Relaxed structures from a DFT study of an adlayer of SiH3 on Si-terminated Mo5Si3(110)

They can include metastable forms and reference structures, such as a clean host or a free molecule. Learned potentials proposed many of the starting structures, and made any amorphous part.

A slab (H18Mo30Si30), relaxed in rev-vdW-DF2 with the first 21 atoms held:
78
Lattice="10.0396 0 0 -0.743 10.012 0 0 0 22.5" pbc="T T F"
Si 9.141 0.834 6
Si 7.344 2.503 6
Si 5.547 4.172 6
Si 3.75 5.84 6
Si 1.953 7.509 6
Si 0.156 9.178 6
Mo 6.842 0.161 7.01
Mo 1.4 1.508 7.01
Mo 3.248 3.498 7.01
Mo 7.846 4.845 7.01
Mo -0.346 6.835 7.01
Mo 4.251 8.183 7.01
Si 4.121 0.834 7.129
Si 0.527 4.172 7.129
Si 6.973 7.509 7.129
Mo 8.93 2.409 8.058
Mo 5.758 2.597 8.058
Mo 5.335 5.746 8.058
Mo 2.164 5.935 8.058
Mo 1.741 9.083 8.058
Mo 8.61 9.272 8.058
Mo 5.004 0.002 9.43
Si 0.756 0.847 9.395
Si 7.486 0.823 9.377
Mo 3.225 1.653 9.423
Mo 1.41 3.339 9.43
Si 3.892 4.161 9.377
Si 7.202 4.184 9.395
Mo -0.369 4.99 9.423
Mo 7.855 6.677 9.43
Si 0.298 7.498 9.377
Si 3.608 7.521 9.395
Mo 6.076 8.328 9.423
Mo 8.917 2.411 10.786
Mo 5.757 2.59 10.754
Mo 5.322 5.748 10.786
Mo 2.163 5.927 10.754
Mo 1.728 9.086 10.786
Mo 8.608 9.265 10.754
Si 4.099 0.84 11.745
Si 0.505 4.178 11.745
Si 6.951 7.515 11.745
Mo 6.845 0.157 11.772
Mo 3.251 3.494 11.772
Mo -0.344 6.832 11.772
Mo 1.371 1.51 11.869
Mo 7.817 4.848 11.87
Mo 4.222 8.185 11.87
Si 9.109 0.778 12.764
Si 5.515 4.115 12.764
Si 1.92 7.452 12.763
Si 7.328 2.456 12.916
Si 3.734 5.793 12.916
Si 0.14 9.131 12.916
H 1.342 1.649 13.717
H 7.789 4.987 13.719
H 4.192 8.326 13.718
Si 2.421 2.839 14.015
Si 8.866 6.179 14.016
Si 5.274 9.514 14.016
H 5.098 0.38 14.814
H 1.5 3.715 14.813
H 7.944 7.054 14.812
H 3.252 2.09 15.013
H -0.342 5.432 15.015
H 6.104 8.765 15.013
Si 7.736 2.557 15.242
Si 4.136 5.897 15.243
Si 0.55 9.238 15.241
H 9.184 2.861 15.459
H 5.586 6.189 15.464
H 2.004 9.513 15.456
H 0.495 0.331 15.862
H 7.416 1.252 15.899
H 6.915 3.641 15.869
H 3.801 4.598 15.903
H 3.324 6.991 15.865
H 0.203 7.944 15.907

A slab (H18Mo30Si30), relaxed in rev-vdW-DF2 with the first 21 atoms held:
78
Lattice="10.0396 0 0 -0.743 10.012 0 0 0 22.5" pbc="T T F"
Si 9.141 0.834 6
Si 7.344 2.503 6
Si 5.547 4.172 6
Si 3.75 5.84 6
Si 1.953 7.509 6
Si 0.156 9.178 6
Mo 6.842 0.161 7.01
Mo 1.4 1.508 7.01
Mo 3.248 3.498 7.01
Mo 7.846 4.845 7.01
Mo -0.346 6.835 7.01
Mo 4.251 8.183 7.01
Si 4.121 0.834 7.129
Si 0.527 4.172 7.129
Si 6.973 7.509 7.129
Mo 8.93 2.409 8.058
Mo 5.758 2.597 8.058
Mo 5.335 5.746 8.058
Mo 2.164 5.935 8.058
Mo 1.741 9.083 8.058
Mo 8.61 9.272 8.058
Mo 5.008 0.005 9.428
Si 0.759 0.848 9.394
Si 7.486 0.818 9.392
Mo 3.228 1.659 9.423
Mo 1.413 3.343 9.428
Si 3.889 4.164 9.375
Si 7.201 4.187 9.398
Mo -0.366 4.995 9.425
Mo 7.86 6.682 9.431
Si 0.302 7.499 9.378
Si 3.608 7.516 9.379
Mo 6.08 8.332 9.425
Mo 8.924 2.416 10.779
Mo 5.763 2.583 10.762
Mo 5.329 5.742 10.774
Mo 2.168 5.933 10.762
Mo 1.724 9.097 10.785
Mo 8.603 9.275 10.758
Si 4.105 0.84 11.742
Si 0.511 4.181 11.745
Si 6.954 7.516 11.745
Mo 3.258 3.517 11.776
Mo -0.321 6.846 11.779
Mo 4.213 8.165 11.787
Mo 6.837 0.141 11.851
Mo 1.394 1.517 11.866
Mo 7.827 4.875 11.87
Si 9.136 0.812 12.751
Si 5.524 4.125 12.757
Si 1.953 7.491 12.78
Si 7.363 2.505 12.895
Si 3.767 5.833 12.934
Si 0.14 9.136 12.923
H 6.763 0.169 13.682
H 1.387 1.621 13.712
H 7.781 5.008 13.715
Si 2.427 2.843 14.014
Si 8.867 6.194 14.017
Si 4.871 9.076 14.008
H 1.473 3.683 14.81
H 7.944 7.079 14.804
H 3.992 9.975 14.825
H 3.276 2.109 15.009
H -0.36 5.438 15.025
H 5.704 8.314 14.994
Si 7.68 2.531 15.238
Si 4.104 5.829 15.276
Si 0.429 9.234 15.27
H 9.12 2.821 15.522
H 5.565 5.924 15.575
H 1.824 9.665 15.583
H 7.312 1.212 15.838
H 0.219 0.212 15.865
H 6.846 3.611 15.855
H 3.59 4.565 15.887
H 3.398 6.992 15.905
H 0.194 7.893 15.889

A slab (H18Mo30Si30), relaxed in rev-vdW-DF2 with the first 21 atoms held:
78
Lattice="10.0396 0 0 -0.743 10.012 0 0 0 22.5" pbc="T T F"
Si 9.141 0.834 6
Si 7.344 2.503 6
Si 5.547 4.172 6
Si 3.75 5.84 6
Si 1.953 7.509 6
Si 0.156 9.178 6
Mo 6.842 0.161 7.01
Mo 1.4 1.508 7.01
Mo 3.248 3.498 7.01
Mo 7.846 4.845 7.01
Mo -0.346 6.835 7.01
Mo 4.251 8.183 7.01
Si 4.121 0.834 7.129
Si 0.527 4.172 7.129
Si 6.973 7.509 7.129
Mo 8.93 2.409 8.058
Mo 5.758 2.597 8.058
Mo 5.335 5.746 8.058
Mo 2.164 5.935 8.058
Mo 1.741 9.083 8.058
Mo 8.61 9.272 8.058
Mo 5.004 0.002 9.43
Si 0.757 0.846 9.395
Si 7.486 0.823 9.377
Mo 3.225 1.653 9.424
Mo 1.41 3.339 9.43
Si 3.892 4.161 9.377
Si 7.202 4.184 9.395
Mo -0.369 4.991 9.423
Mo 7.855 6.677 9.43
Si 0.298 7.498 9.377
Si 3.608 7.521 9.395
Mo 6.076 8.328 9.424
Mo 8.917 2.411 10.785
Mo 5.757 2.59 10.754
Mo 5.322 5.748 10.786
Mo 2.162 5.928 10.754
Mo 1.729 9.085 10.786
Mo 8.608 9.264 10.754
Si 4.1 0.841 11.745
Si 0.506 4.178 11.745
Si 6.951 7.515 11.745
Mo 6.845 0.157 11.773
Mo 3.251 3.494 11.773
Mo -0.344 6.832 11.772
Mo 1.371 1.51 11.871
Mo 7.816 4.848 11.869
Mo 4.223 8.185 11.87
Si 9.109 0.778 12.763
Si 5.514 4.115 12.764
Si 1.92 7.453 12.764
Si 7.328 2.457 12.916
Si 3.733 5.794 12.916
Si 0.139 9.131 12.916
H 1.344 1.648 13.719
H 7.79 4.984 13.718
H 4.194 8.323 13.718
Si 2.424 2.839 14.017
Si 8.868 6.176 14.015
Si 5.274 9.513 14.016
H 5.097 0.376 14.815
H 1.503 3.715 14.815
H 7.947 7.051 14.813
H 3.255 2.09 15.013
H -0.341 5.427 15.013
H 6.106 8.764 15.012
Si 7.731 2.559 15.242
Si 4.134 5.897 15.243
Si 0.543 9.232 15.242
H 9.181 2.853 15.463
H 5.582 6.197 15.466
H 1.992 9.53 15.461
H 0.473 0.311 15.869
H 7.4 1.258 15.902
H 6.918 3.652 15.866
H 3.808 4.593 15.9
H 3.314 6.984 15.868
H 0.216 7.929 15.9

A slab (H18Mo30Si30), relaxed in rev-vdW-DF2 with the first 21 atoms held:
78
Lattice="10.0396 0 0 -0.743 10.012 0 0 0 22.5" pbc="T T F"
Si 9.141 0.834 6
Si 7.344 2.503 6
Si 5.547 4.172 6
Si 3.75 5.84 6
Si 1.953 7.509 6
Si 0.156 9.178 6
Mo 6.842 0.161 7.01
Mo 1.4 1.508 7.01
Mo 3.248 3.498 7.01
Mo 7.846 4.845 7.01
Mo -0.346 6.835 7.01
Mo 4.251 8.183 7.01
Si 4.121 0.834 7.129
Si 0.527 4.172 7.129
Si 6.973 7.509 7.129
Mo 8.93 2.409 8.058
Mo 5.758 2.597 8.058
Mo 5.335 5.746 8.058
Mo 2.164 5.935 8.058
Mo 1.741 9.083 8.058
Mo 8.61 9.272 8.058
Mo 5.008 0.008 9.442
Si 0.8 0.803 9.376
Si 7.456 0.826 9.372
Mo 3.235 1.663 9.422
Mo 1.416 3.345 9.428
Si 3.859 4.183 9.394
Si 7.208 4.177 9.368
Mo -0.361 5.006 9.416
Mo 7.872 6.692 9.416
Si 0.293 7.525 9.404
Si 3.621 7.512 9.407
Mo 6.08 8.333 9.439
Mo 8.916 2.413 10.681
Mo 5.341 5.745 10.749
Mo 5.745 2.603 10.784
Mo 2.154 5.934 10.776
Mo 1.755 9.093 10.838
Mo 8.614 9.267 10.775
Si 0.514 4.186 11.736
Si 6.979 7.5 11.744
Mo 6.86 0.186 11.815
Si 4.106 0.849 11.751
Mo 1.359 1.519 11.776
Mo 7.844 4.807 11.763
Mo -0.376 6.845 11.845
Mo 3.241 3.496 11.874
Mo 4.282 8.184 11.896
Si 9.142 0.908 12.735
Si 3.786 5.836 12.723
Si 7.4 2.515 12.772
Si 5.591 4.182 12.914
Si 1.948 7.442 12.895
Si 0.127 9.217 12.921
H 3.146 3.484 13.717
H -0.481 6.851 13.675
H 4.277 8.26 13.744
Si 2.021 2.341 14.013
Si 8.516 5.624 13.992
Si 5.34 9.453 14.053
H 5.181 0.281 14.911
H 2.852 1.515 14.949
H 1.129 3.175 14.882
H 9.401 4.861 14.931
H 7.597 6.433 14.861
H 6.22 8.688 14.999
H 2.353 5.305 15.244
Si 2.073 6.772 15.178
Si 5.608 4.099 15.283
Si -0.247 9.48 15.27
H 9.969 0.839 15.492
H 4.721 3.001 15.773
H 6.999 3.854 15.777
H 5.122 5.397 15.847
H 8.823 8.476 15.799
H 0.78 6.976 15.898
H 3.162 7.518 15.878
H 1.029 9.415 16.044

A slab (H21Mo30Si31), relaxed in rev-vdW-DF2 with the first 21 atoms held:
82
Lattice="10.0396 0 0 -0.743 10.012 0 0 0 22.5" pbc="T T F"
Si 9.141 0.834 6
Si 7.344 2.503 6
Si 5.547 4.172 6
Si 3.75 5.84 6
Si 1.953 7.509 6
Si 0.156 9.178 6
Mo 6.842 0.161 7.01
Mo 1.4 1.508 7.01
Mo 3.248 3.498 7.01
Mo 7.846 4.845 7.01
Mo -0.346 6.835 7.01
Mo 4.251 8.183 7.01
Si 4.121 0.834 7.129
Si 0.527 4.172 7.129
Si 6.973 7.509 7.129
Mo 8.93 2.409 8.058
Mo 5.758 2.597 8.058
Mo 5.335 5.746 8.058
Mo 2.164 5.935 8.058
Mo 1.741 9.083 8.058
Mo 8.61 9.272 8.058
Mo 5.005 0.004 9.427
Si 0.774 0.827 9.389
Si 7.463 0.842 9.375
Mo 3.228 1.652 9.428
Mo 1.411 3.338 9.429
Si 3.882 4.163 9.379
Si 7.209 4.158 9.388
Mo -0.371 4.991 9.415
Mo 7.863 6.678 9.413
Si 0.289 7.524 9.38
Si 3.619 7.513 9.389
Mo 6.079 8.328 9.429
Mo 2.143 5.936 10.741
Mo 8.92 2.406 10.763
Mo 5.748 2.581 10.821
Mo 5.353 5.735 10.756
Mo 1.746 9.09 10.839
Mo 8.608 9.264 10.758
Si 4.122 0.826 11.746
Si 0.517 4.177 11.737
Si 6.988 7.483 11.739
Mo 6.844 0.134 11.767
Mo 1.38 1.508 11.843
Mo 3.24 3.507 11.79
Mo 7.843 4.817 11.829
Mo -0.345 6.841 11.757
Mo 4.25 8.152 11.867
Si 9.11 0.812 12.737
Si 3.717 5.808 12.696
Si 7.334 2.45 12.922
Si 5.514 4.203 12.898
Si 1.908 7.427 12.905
Si 0.066 9.133 12.934
H 7.95 4.773 13.646
H 1.457 1.531 13.673
H 4.329 8.156 13.697
Si 2.582 2.652 14.015
Si 9.028 5.968 13.97
Si 5.438 9.313 14.01
H 3.478 1.778 14.842
H -0.144 5.075 14.805
H 8.174 6.728 14.938
H 6.336 8.473 14.866
H 5.305 0.072 14.954
H 1.737 3.412 14.994
Si 5.501 4.917 15.166
H 5.221 6.384 15.194
Si 2.107 6.939 15.229
Si 7.497 2.139 15.281
Si -0.023 9.625 15.282
H 2.47 5.501 15.4
H 7.838 0.703 15.515
H 0.286 1.029 15.462
H 6.821 4.733 15.836
H 8.57 2.989 15.883
H 4.443 4.205 15.945
H 3.161 7.786 15.861
H 1.35 9.543 15.874
H 6.204 2.373 15.991
H 0.814 7.129 15.951
H 9.08 8.742 16.036

A slab (H21Mo30Si31), relaxed in rev-vdW-DF2 with the first 21 atoms held:
82
Lattice="10.0396 0 0 -0.743 10.012 0 0 0 22.5" pbc="T T F"
Si 9.141 0.834 6
Si 7.344 2.503 6
Si 5.547 4.172 6
Si 3.75 5.84 6
Si 1.953 7.509 6
Si 0.156 9.178 6
Mo 6.842 0.161 7.01
Mo 1.4 1.508 7.01
Mo 3.248 3.498 7.01
Mo 7.846 4.845 7.01
Mo -0.346 6.835 7.01
Mo 4.251 8.183 7.01
Si 4.121 0.834 7.129
Si 0.527 4.172 7.129
Si 6.973 7.509 7.129
Mo 8.93 2.409 8.058
Mo 5.758 2.597 8.058
Mo 5.335 5.746 8.058
Mo 2.164 5.935 8.058
Mo 1.741 9.083 8.058
Mo 8.61 9.272 8.058
Mo 5.011 0.012 9.432
Si 0.775 0.828 9.376
Si 7.465 0.845 9.378
Mo 3.235 1.66 9.431
Mo 1.419 3.348 9.429
Si 3.882 4.163 9.392
Si 7.208 4.154 9.378
Mo -0.365 4.999 9.413
Mo 7.868 6.685 9.412
Si 0.289 7.523 9.389
Si 3.622 7.516 9.393
Mo 6.085 8.338 9.429
Mo 5.347 5.749 10.745
Mo 8.921 2.412 10.756
Mo 5.746 2.591 10.839
Mo 2.143 5.936 10.75
Mo 1.76 9.094 10.823
Mo 8.624 9.264 10.761
Si 0.51 4.186 11.737
Si 6.986 7.496 11.732
Mo 6.871 0.17 11.783
Si 4.125 0.835 11.754
Mo 1.379 1.517 11.773
Mo 7.838 4.819 11.755
Mo -0.36 6.85 11.822
Mo 3.239 3.503 11.867
Mo 4.277 8.18 11.867
Si 9.145 0.838 12.744
Si 3.751 5.839 12.686
Si 7.391 2.512 12.945
Si 5.586 4.263 12.902
Si 1.953 7.45 12.875
Si 0.154 9.221 12.922
H -0.439 6.884 13.637
H 3.213 3.461 13.701
H 4.303 8.191 13.697
Si 2.094 2.313 14.014
Si 8.555 5.662 13.963
Si 5.415 9.346 14.019
H 7.708 6.536 14.837
H 5.259 0.115 14.933
H 2.977 1.504 14.921
H 1.229 3.15 14.909
H 9.441 4.893 14.893
H 6.28 8.5 14.902
Si 5.405 4.847 15.204
H 2.256 5.288 15.192
Si 1.992 6.758 15.151
Si 7.489 2.111 15.3
H 5.113 6.31 15.304
Si -0.045 9.52 15.282
H 7.852 0.674 15.495
H 0.345 0.942 15.512
H 0.669 6.955 15.814
H 4.314 4.073 15.868
H 6.683 4.627 15.944
H 3.052 7.484 15.911
H 8.926 8.661 15.875
H 6.156 2.286 15.953
H 8.509 2.947 16.001
H 1.247 9.301 16.002

A slab (H21Mo30Si31), relaxed in rev-vdW-DF2 with the first 21 atoms held:
82
Lattice="10.0396 0 0 -0.743 10.012 0 0 0 22.5" pbc="T T F"
Si 9.141 0.834 6
Si 7.344 2.503 6
Si 5.547 4.172 6
Si 3.75 5.84 6
Si 1.953 7.509 6
Si 0.156 9.178 6
Mo 6.842 0.161 7.01
Mo 1.4 1.508 7.01
Mo 3.248 3.498 7.01
Mo 7.846 4.845 7.01
Mo -0.346 6.835 7.01
Mo 4.251 8.183 7.01
Si 4.121 0.834 7.129
Si 0.527 4.172 7.129
Si 6.973 7.509 7.129
Mo 8.93 2.409 8.058
Mo 5.758 2.597 8.058
Mo 5.335 5.746 8.058
Mo 2.164 5.935 8.058
Mo 1.741 9.083 8.058
Mo 8.61 9.272 8.058
Mo 5.007 0.006 9.428
Si 0.773 0.831 9.388
Si 7.461 0.846 9.377
Mo 3.232 1.656 9.428
Mo 1.415 3.344 9.429
Si 3.887 4.162 9.379
Si 7.205 4.155 9.378
Mo -0.368 4.995 9.416
Mo 7.867 6.682 9.413
Si 0.287 7.521 9.392
Si 3.623 7.511 9.39
Mo 6.082 8.334 9.429
Mo 5.345 5.74 10.749
Mo 2.136 5.941 10.746
Mo 8.926 2.402 10.758
Mo 5.754 2.582 10.837
Mo 1.753 9.096 10.826
Mo 8.614 9.259 10.759
Si 4.129 0.828 11.747
Si 0.516 4.179 11.74
Si 6.986 7.484 11.734
Mo 6.85 0.153 11.778
Mo 1.384 1.529 11.836
Mo 3.258 3.511 11.793
Mo 7.824 4.803 11.763
Mo -0.364 6.83 11.826
Mo 4.269 8.155 11.865
Si 9.115 0.818 12.735
Si 3.723 5.809 12.695
Si 7.382 2.503 12.949
Si 5.554 4.236 12.917
Si 1.949 7.46 12.877
Si 0.109 9.182 12.904
H -0.41 6.841 13.642
H 1.424 1.553 13.662
H 4.343 8.128 13.691
Si 2.595 2.628 14.011
Si 8.62 5.587 13.968
Si 5.448 9.29 14.013
H 3.468 1.713 14.822
H 9.554 4.8 14.838
H 7.802 6.423 14.905
H 6.349 8.437 14.855
H 5.301 0.018 14.967
H 1.761 3.384 15.002
Si 5.395 4.844 15.211
Si 2.016 6.873 15.182
Si 7.436 2.093 15.302
H 2.337 5.423 15.302
H 5.116 6.311 15.293
Si -0.066 9.589 15.259
H 7.809 0.658 15.497
H 0.265 0.998 15.46
H 0.684 7.057 15.831
H 6.095 2.262 15.939
H 4.281 4.098 15.873
H 3.053 7.671 15.902
H 8.975 8.693 15.915
H 1.267 9.456 15.927
H 8.444 2.933 16.017
H 6.652 4.614 15.982

A slab (H21Mo30Si31), relaxed in rev-vdW-DF2 with the first 21 atoms held:
82
Lattice="10.0396 0 0 -0.743 10.012 0 0 0 22.5" pbc="T T F"
Si 9.141 0.834 6
Si 7.344 2.503 6
Si 5.547 4.172 6
Si 3.75 5.84 6
Si 1.953 7.509 6
Si 0.156 9.178 6
Mo 6.842 0.161 7.01
Mo 1.4 1.508 7.01
Mo 3.248 3.498 7.01
Mo 7.846 4.845 7.01
Mo -0.346 6.835 7.01
Mo 4.251 8.183 7.01
Si 4.121 0.834 7.129
Si 0.527 4.172 7.129
Si 6.973 7.509 7.129
Mo 8.93 2.409 8.058
Mo 5.758 2.597 8.058
Mo 5.335 5.746 8.058
Mo 2.164 5.935 8.058
Mo 1.741 9.083 8.058
Mo 8.61 9.272 8.058
Si 0.781 0.822 9.388
Si 7.475 0.815 9.366
Mo 3.231 1.659 9.428
Mo 1.406 3.338 9.427
Si 3.866 4.182 9.377
Si 7.206 4.193 9.377
Mo -0.36 5.001 9.418
Mo 7.866 6.687 9.424
Si 0.319 7.502 9.392
Si 3.591 7.513 9.4
Mo 6.072 8.323 9.423
Mo 4.254 10.005 9.424
Mo 8.911 2.421 10.737
Mo 5.768 2.571 10.731
Mo 5.336 5.753 10.762
Mo 2.162 5.923 10.815
Mo 1.734 9.093 10.839
Mo 8.601 9.261 10.755
Si 4.116 0.832 11.742
Si 0.519 4.179 11.737
Si 6.966 7.504 11.745
Mo 6.838 0.152 11.768
Mo 1.372 1.519 11.844
Mo 3.264 3.495 11.785
Mo 7.828 4.829 11.845
Mo -0.361 6.847 11.774
Mo 4.241 8.163 11.849
Si 9.103 0.837 12.7
Si 5.532 4.109 12.701
Si 7.31 2.456 12.913
Si 3.831 5.799 12.91
Si 1.914 7.458 12.914
Si 0.04 9.152 12.931
H 1.402 1.593 13.677
H 7.85 4.856 13.667
H 4.203 8.26 13.676
Si 2.519 2.729 14.019
Si 8.967 6.003 13.994
Si 5.335 9.402 13.997
H -0.227 5.105 14.845
H 5.167 0.189 14.882
H 3.36 1.882 14.928
H 1.641 3.547 14.918
H 8.109 6.787 14.938
H 6.19 8.584 14.92
H 6.186 5.549 15.124
Si 4.697 5.679 15.143
Si -0.391 9.791 15.23
H 9.906 1.196 15.254
Si 7.162 2.447 15.282
Si 1.767 7.239 15.276
H 5.771 2.764 15.721
H 2.103 5.855 15.723
H 0.332 7.431 15.65
H 7.507 1.089 15.802
H 4.115 4.492 15.838
H 8.1 3.449 15.876
H 4.423 6.907 15.947
H 8.623 8.948 15.911
H 2.585 8.239 16.018
H 0.879 9.825 16.018

A slab (H24Mo30Si32), relaxed in rev-vdW-DF2 with the first 21 atoms held:
86
Lattice="10.0396 0 0 -0.743 10.012 0 0 0 22.5" pbc="T T F"
Si 9.141 0.834 6
Si 7.344 2.503 6
Si 5.547 4.172 6
Si 3.75 5.84 6
Si 1.953 7.509 6
Si 0.156 9.178 6
Mo 6.842 0.161 7.01
Mo 1.4 1.508 7.01
Mo 3.248 3.498 7.01
Mo 7.846 4.845 7.01
Mo -0.346 6.835 7.01
Mo 4.251 8.183 7.01
Si 4.121 0.834 7.129
Si 0.527 4.172 7.129
Si 6.973 7.509 7.129
Mo 8.93 2.409 8.058
Mo 5.758 2.597 8.058
Mo 5.335 5.746 8.058
Mo 2.164 5.935 8.058
Mo 1.741 9.083 8.058
Mo 8.61 9.272 8.058
Si 7.476 0.856 9.347
Si 7.227 4.151 9.35
Si 0.755 0.823 9.377
Mo 3.228 1.67 9.417
Mo 1.425 3.335 9.414
Si 3.895 4.181 9.36
Si 0.286 7.518 9.361
Si 3.622 7.51 9.357
Mo 5.002 0.02 9.485
Mo -0.351 4.987 9.489
Mo 7.857 6.68 9.493
Mo 6.087 8.337 9.492
Mo 8.953 2.403 10.745
Mo 2.191 5.923 10.732
Mo 1.728 9.12 10.738
Mo 5.766 2.619 10.752
Mo 5.333 5.768 10.825
Mo 8.588 9.235 10.812
Mo 6.885 0.198 11.736
Mo 3.287 3.52 11.746
Si 4.036 0.923 11.821
Mo 1.392 1.494 11.812
Si 0.655 4.096 11.809
Mo 7.698 4.869 11.763
Mo -0.294 6.838 11.785
Mo 4.238 8.108 11.808
Si 6.977 7.527 11.989
Si 1.959 7.512 12.673
Si 7.372 2.529 12.755
Si 9.123 0.852 12.905
Si 3.663 5.796 12.926
Si 0.194 9.154 12.88
Si 5.505 4.078 12.976
H 6.835 0.085 13.529
Si 9.402 5.006 13.544
H 7.683 5.138 13.53
H 1.369 1.567 13.625
H -0.313 6.615 13.605
H 4.39 8.248 13.622
Si 4.451 9.905 13.584
Si 2.49 2.729 13.938
Si 6.868 7.417 14.376
H 5.866 6.374 14.734
H 1.541 3.484 14.816
H 3.322 1.919 14.885
H 5.078 0.154 15.042
H 9.529 4.703 14.993
H 6.39 8.671 15.047
H 8.157 7.056 15.055
Si 2.978 5.931 15.204
H 2.377 8.993 15.19
Si 0.895 9.191 15.154
Si 8.793 0.984 15.264
Si 5.961 3.78 15.315
H 1.499 6.142 15.281
H 7.332 1.134 15.509
H 7.438 3.857 15.51
H 1.409 0.505 15.799
H 9.519 2.165 15.823
H 5.467 2.445 15.764
H 3.66 7.069 15.893
H 3.232 4.675 15.966
H 0.261 8.109 15.961
H 8.462 9.777 16.024
H 5.385 4.787 16.253

A slab (H24Mo30Si32), relaxed in rev-vdW-DF2 with the first 21 atoms held:
86
Lattice="10.0396 0 0 -0.743 10.012 0 0 0 22.5" pbc="T T F"
Si 9.141 0.834 6
Si 7.344 2.503 6
Si 5.547 4.172 6
Si 3.75 5.84 6
Si 1.953 7.509 6
Si 0.156 9.178 6
Mo 6.842 0.161 7.01
Mo 1.4 1.508 7.01
Mo 3.248 3.498 7.01
Mo 7.846 4.845 7.01
Mo -0.346 6.835 7.01
Mo 4.251 8.183 7.01
Si 4.121 0.834 7.129
Si 0.527 4.172 7.129
Si 6.973 7.509 7.129
Mo 8.93 2.409 8.058
Mo 5.758 2.597 8.058
Mo 5.335 5.746 8.058
Mo 2.164 5.935 8.058
Mo 1.741 9.083 8.058
Mo 8.61 9.272 8.058
Mo 5.012 0.002 9.435
Si 0.757 0.86 9.373
Si 7.454 0.86 9.352
Mo 3.233 1.658 9.426
Mo 1.432 3.352 9.411
Si 3.894 4.168 9.383
Si 7.185 4.157 9.376
Mo -0.367 4.984 9.406
Mo 7.872 6.668 9.42
Si 0.303 7.475 9.368
Si 3.632 7.524 9.437
Mo 6.094 8.319 9.505
Mo 8.934 2.409 10.744
Mo 1.666 9.082 10.749
Mo 8.613 9.251 10.733
Mo 5.338 5.762 10.756
Mo 2.165 5.958 10.777
Mo 5.743 2.597 10.851
Si 4.124 0.826 11.739
Si 0.528 4.162 11.707
Mo 6.931 0.191 11.759
Mo 1.422 1.509 11.824
Mo 3.264 3.507 11.775
Mo 7.832 4.759 11.755
Mo -0.355 6.78 11.823
Si 7.101 7.393 11.81
Mo 4.066 8.26 12.006
Si 9.186 0.863 12.707
Si 1.846 7.53 12.776
Si 5.518 4.229 12.915
Si 0.059 9.172 12.892
Si 7.4 2.498 12.954
Si 3.446 5.724 13.006
H 4.513 7.125 13.359
H 6.956 0.048 13.571
H -0.289 6.665 13.643
Si 5.97 8.427 13.556
H 1.433 1.523 13.66
Si 2.308 2.86 13.974
Si 8.586 5.562 13.969
Si 3.544 9.661 14.219
H 4.856 1.044 14.292
H 1.226 3.661 14.634
H 2.104 9.833 14.589
H 7.79 6.483 14.836
H 9.409 4.737 14.901
H 6.266 8.173 14.985
H 3.086 2.263 15.103
H 8.036 0.467 15.33
Si 7.72 1.921 15.276
Si 5.693 4.549 15.266
H 1.1 6.031 15.323
Si 2.586 5.981 15.252
Si -0.204 9.157 15.257
H 4.157 9.05 15.453
H 5.361 5.968 15.608
H 8.473 8.659 15.615
H 7.118 4.361 15.678
H 0.715 0.532 15.785
H 8.853 2.671 15.894
H 3.165 7.208 15.867
H 0.771 8.245 15.922
H 6.495 2.067 16.118
H 4.855 3.63 16.079
H 2.99 4.814 16.092

A slab (H24Mo30Si32), relaxed in rev-vdW-DF2 with the first 21 atoms held:
86
Lattice="10.0396 0 0 -0.743 10.012 0 0 0 22.5" pbc="T T F"
Si 9.141 0.834 6
Si 7.344 2.503 6
Si 5.547 4.172 6
Si 3.75 5.84 6
Si 1.953 7.509 6
Si 0.156 9.178 6
Mo 6.842 0.161 7.01
Mo 1.4 1.508 7.01
Mo 3.248 3.498 7.01
Mo 7.846 4.845 7.01
Mo -0.346 6.835 7.01
Mo 4.251 8.183 7.01
Si 4.121 0.834 7.129
Si 0.527 4.172 7.129
Si 6.973 7.509 7.129
Mo 8.93 2.409 8.058
Mo 5.758 2.597 8.058
Mo 5.335 5.746 8.058
Mo 2.164 5.935 8.058
Mo 1.741 9.083 8.058
Mo 8.61 9.272 8.058
Si 0.768 0.82 9.359
Si 7.477 0.846 9.352
Mo 3.226 1.667 9.415
Mo 1.423 3.346 9.413
Si 3.881 4.179 9.368
Si 7.215 4.156 9.364
Si 0.29 7.517 9.355
Si 3.611 7.505 9.357
Mo 5.007 0.019 9.493
Mo -0.357 4.994 9.496
Mo 7.864 6.68 9.479
Mo 6.089 8.331 9.476
Mo 8.943 2.405 10.739
Mo 5.735 2.608 10.778
Mo 5.336 5.743 10.773
Mo 2.181 5.919 10.752
Mo 1.728 9.091 10.774
Mo 8.608 9.252 10.775
Mo 6.935 0.192 11.765
Si 4.017 0.912 11.796
Mo 1.367 1.484 11.755
Mo 3.237 3.493 11.794
Si 0.608 4.087 11.813
Mo 7.747 4.844 11.799
Mo -0.295 6.896 11.784
Mo 4.26 8.131 11.753
Si 6.995 7.515 11.948
Si 9.168 0.849 12.751
Si 7.405 2.514 12.841
Si 3.756 5.831 12.755
Si 5.509 4.176 12.947
Si 1.993 7.482 12.878
Si 0.132 9.206 12.919
H 6.806 0.114 13.573
H 3.179 3.46 13.618
H 7.817 5.017 13.594
Si 9.502 5.138 13.566
H -0.398 6.791 13.582
H 4.41 8.233 13.568
Si 4.44 9.884 13.556
Si 2.134 2.264 13.96
Si 6.746 7.357 14.32
H 5.672 6.347 14.529
H 3.051 1.465 14.835
H 1.324 3.09 14.912
H 4.943 0.102 15.005
H -0.323 4.944 15.024
Si 7.994 2.337 15.147
H 7.964 6.869 15.052
H 6.289 8.585 15.05
Si 2.422 7.345 15.231
Si -0.372 9.267 15.249
Si 5.053 3.989 15.311
H 9.465 2.225 15.369
H 3.874 7.075 15.438
H 3.626 4.395 15.489
H 8.229 9.576 15.471
H 7.311 1.165 15.769
H 5.168 2.564 15.766
H 1.167 0.324 15.924
H 7.601 3.585 15.871
H 1.631 6.26 15.888
H -0.131 7.954 15.92
H 2.169 8.64 15.939
H 5.868 4.837 16.227
